Relaxed structures: P-3m1 HfTe2(0001) on F-43m BeTe(111)A

4 cells of HfTe2(0001) on 4 of BeTe(111)A, with [2-1-10] along [10-1]; the film is strained by +0.7% and +0.7% in the plane and −0.5% along its normal. The learned potential PET-MAD placed the film on the substrate, for up to three pairs of terminations. DFT then relaxed up to 6 Å on each side of the interface, with the rest of the substrate held and the rest of the film rigid, and the same atoms of each slab alone.

The interface (28 Be, 8 Hf and 44 Te atoms), relaxed in r2SCAN+rVV10:
80
Lattice="7.983 0 0 3.9915 6.9135 0 0 0 48" pbc="T T F"
Te 6.005 5.742 7.447
Te 9.976 5.752 7.445
Te 4.028 2.328 7.457
Te 7.972 2.318 7.475
Be 2.006 1.159 7.819
Be 9.992 3.569 8.444
Be 11.862 6.846 8.444
Be 8.095 6.87 8.439
Be 5.966 3.492 8.601
Te 3.991 0 10.898
Te 1.998 3.458 10.902
Te 3.993 6.896 10.905
Te 5.99 3.457 10.958
Be 1.996 1.152 11.713
Be 5.987 1.152 11.713
Be 3.991 4.609 11.713
Be 7.983 4.609 11.713
Te 1.996 1.152 14.158
Te 5.987 1.152 14.158
Te 3.991 4.609 14.158
Te 7.983 4.609 14.158
Be 3.991 2.304 14.972
Be 7.983 2.304 14.972
Be 5.987 5.761 14.972
Be 9.979 5.761 14.972
Te 3.991 2.304 17.417
Te 7.983 2.304 17.417
Te 5.987 5.761 17.417
Te 9.979 5.761 17.417
Be 0 0 18.231
Be 3.991 0 18.231
Be 1.996 3.457 18.231
Be 5.987 3.457 18.231
Te 0 0 20.676
Te 3.991 0 20.676
Te 1.996 3.457 20.676
Te 5.987 3.457 20.676
Be 1.996 1.152 21.491
Be 5.987 1.152 21.491
Be 3.991 4.609 21.491
Be 7.983 4.609 21.491
Te 1.994 1.152 23.922
Te 5.992 1.15 23.925
Te 3.991 4.616 23.925
Te 7.99 4.615 23.922
Be 3.993 2.307 24.699
Be 7.979 2.313 24.754
Be 5.992 5.755 24.755
Be 9.97 5.757 24.776
Te 7.994 2.24 27.177
Te 3.987 2.303 27.157
Te 5.933 5.806 27.177
Te 10.094 5.83 27.194
Be 9.91 3.522 27.726
Be 8.002 6.823 27.725
Be 6.024 3.48 27.772
Te 0.012 0.006 30.342
Te 4.003 0 30.351
Te 2.004 3.463 30.351
Te 5.992 3.458 30.358
Hf 1.973 1.137 32.092
Hf 6.022 1.123 32.097
Hf 7.986 4.609 32.102
Hf 3.986 4.651 32.097
Te 3.987 2.301 33.787
Te 7.976 2.308 33.824
Te 5.989 5.75 33.825
Te 9.961 5.749 33.834
Te 5.974 3.446 37.087
Te 9.965 3.446 37.087
Te 7.969 6.903 37.087
Te 11.961 6.903 37.087
Hf 1.982 1.133 38.821
Hf 5.974 1.133 38.821
Hf 3.978 4.59 38.821
Hf 7.969 4.59 38.821
Te 3.979 2.292 40.563
Te 7.97 2.292 40.563
Te 5.974 5.748 40.563
Te 9.966 5.748 40.563

The slab of F-43m BeTe(111)A alone (28 Be and 28 Te atoms), relaxed in r2SCAN+rVV10:
56
Lattice="7.983 0 0 3.9915 6.9135 0 0 0 33.6" pbc="T T F"
Te 4.028 2.328 6.894
Te 7.972 2.318 6.912
Te 6.005 5.742 6.883
Te 9.976 5.752 6.882
Be 2.006 1.159 7.255
Be 9.992 3.569 7.88
Be 11.862 6.846 7.881
Be 8.095 6.87 7.876
Be 5.966 3.492 8.038
Te 3.991 0 10.334
Te 1.998 3.458 10.338
Te 3.993 6.896 10.342
Te 5.99 3.457 10.394
Be 1.996 1.152 11.15
Be 5.987 1.152 11.15
Be 3.991 4.609 11.15
Be 7.983 4.609 11.15
Te 1.996 1.152 13.594
Te 5.987 1.152 13.594
Te 3.991 4.609 13.594
Te 7.983 4.609 13.594
Be 3.991 2.304 14.409
Be 7.983 2.304 14.409
Be 5.987 5.761 14.409
Be 9.979 5.761 14.409
Te 3.991 2.304 16.853
Te 7.983 2.304 16.853
Te 5.987 5.761 16.853
Te 9.979 5.761 16.853
Be 0 0 17.668
Be 3.991 0 17.668
Be 1.996 3.457 17.668
Be 5.987 3.457 17.668
Te 0 0 20.112
Te 3.991 0 20.112
Te 1.996 3.457 20.112
Te 5.987 3.457 20.112
Be 1.996 1.152 20.927
Be 5.987 1.152 20.927
Be 3.991 4.609 20.927
Be 7.983 4.609 20.927
Te 1.987 1.147 23.364
Te 5.994 1.147 23.365
Te 3.991 4.617 23.365
Te 7.982 4.608 23.373
Be 3.993 2.305 24.122
Be 7.985 2.303 24.218
Be 5.987 5.763 24.218
Be 9.982 5.763 24.22
Te 3.991 2.303 26.634
Te 7.981 2.165 26.688
Be 6.105 3.524 26.741
Be 9.866 3.524 26.743
Te 5.866 5.828 26.688
Te 10.103 5.832 26.69
Be 7.985 6.78 26.743

The strained slab of P-3m1 HfTe2(0001) alone (8 Hf and 16 Te atoms), relaxed in r2SCAN+rVV10:
24
Lattice="7.983 0 0 3.9915 6.9135 0 0 0 24" pbc="T T F"
Te 0.01 0 6.874
Te 4.001 0 6.874
Te 2.005 3.456 6.874
Te 5.997 3.456 6.874
Hf 2.006 1.151 8.618
Hf 5.997 1.151 8.618
Hf 4.002 4.607 8.618
Hf 7.993 4.607 8.618
Te 4.001 2.304 10.353
Te 7.993 2.304 10.353
Te 5.997 5.761 10.353
Te 9.989 5.761 10.353
Te 0.018 0.001 13.649
Te 4.01 0.001 13.649
Te 2.014 3.458 13.649
Te 6.006 3.458 13.649
Hf 2.014 1.145 15.384
Hf 6.006 1.145 15.384
Hf 4.01 4.601 15.384
Hf 8.001 4.601 15.384
Te 4.011 2.303 17.126
Te 8.002 2.303 17.126
Te 6.006 5.76 17.126
Te 9.998 5.76 17.126

The interface (28 Be, 8 Hf and 44 Te atoms), relaxed in r2SCAN+rVV10:
80
Lattice="7.983 0 0 3.9915 6.9135 0 0 0 50.4" pbc="T T F"
Te 4.024 2.319 7.205
Te 7.959 2.319 7.198
Te 5.99 5.726 7.197
Be 5.993 3.457 8.204
Be 0.465 0.265 8.257
Be 3.533 0.262 8.256
Be 1.997 2.925 8.258
Te 5.988 3.458 10.631
Te 9.98 3.473 10.606
Te 7.998 6.908 10.607
Te 11.963 6.907 10.604
Be 1.995 1.154 11.431
Be 5.987 1.173 11.417
Be 4.008 4.602 11.418
Be 7.966 4.602 11.417
Te 1.996 1.152 13.862
Te 5.987 1.152 13.862
Te 3.991 4.609 13.862
Te 7.983 4.609 13.862
Be 3.991 2.304 14.677
Be 7.983 2.304 14.677
Be 5.987 5.761 14.677
Be 9.979 5.761 14.677
Te 3.991 2.304 17.121
Te 7.983 2.304 17.121
Te 5.987 5.761 17.121
Te 9.979 5.761 17.121
Be 0 0 17.936
Be 3.991 0 17.936
Be 1.996 3.457 17.936
Be 5.987 3.457 17.936
Te 0 0 20.38
Te 3.991 0 20.38
Te 1.996 3.457 20.38
Te 5.987 3.457 20.38
Be 1.996 1.152 21.195
Be 5.987 1.152 21.195
Be 3.991 4.609 21.195
Be 7.983 4.609 21.195
Te 1.996 1.152 23.639
Te 5.987 1.152 23.639
Te 3.991 4.609 23.639
Te 7.983 4.609 23.639
Be 9.981 5.746 24.285
Be 3.987 2.304 24.457
Be 7.992 2.304 24.451
Be 5.99 5.796 24.615
Te 9.981 5.685 26.632
Te 7.93 2.268 26.938
Te 4.043 2.269 26.951
Be 1.997 3.419 27.128
Be 5.991 3.604 27.306
Te 5.992 5.939 27.252
Be 8.405 6.901 27.993
Be 11.558 6.901 27.99
Te 5.993 0.261 29.772
Te 5.973 4.725 32.928
Te 3.968 1.273 32.953
Te 7.98 1.272 32.955
Te 9.965 4.717 32.953
Hf 1.979 2.42 34.707
Hf 5.97 2.415 34.677
Hf 3.972 5.872 34.682
Hf 7.965 5.872 34.681
Te 1.972 0.101 36.425
Te 5.964 0.111 36.411
Te 3.978 3.57 36.425
Te 7.951 3.571 36.424
Te 3.975 1.266 39.706
Te 7.966 1.266 39.706
Te 5.97 4.723 39.706
Te 9.962 4.723 39.706
Hf 1.979 2.409 41.44
Hf 5.97 2.409 41.44
Hf 3.975 5.866 41.44
Hf 7.966 5.866 41.44
Te 1.98 0.111 43.182
Te 5.971 0.111 43.182
Te 3.975 3.568 43.182
Te 7.967 3.568 43.182
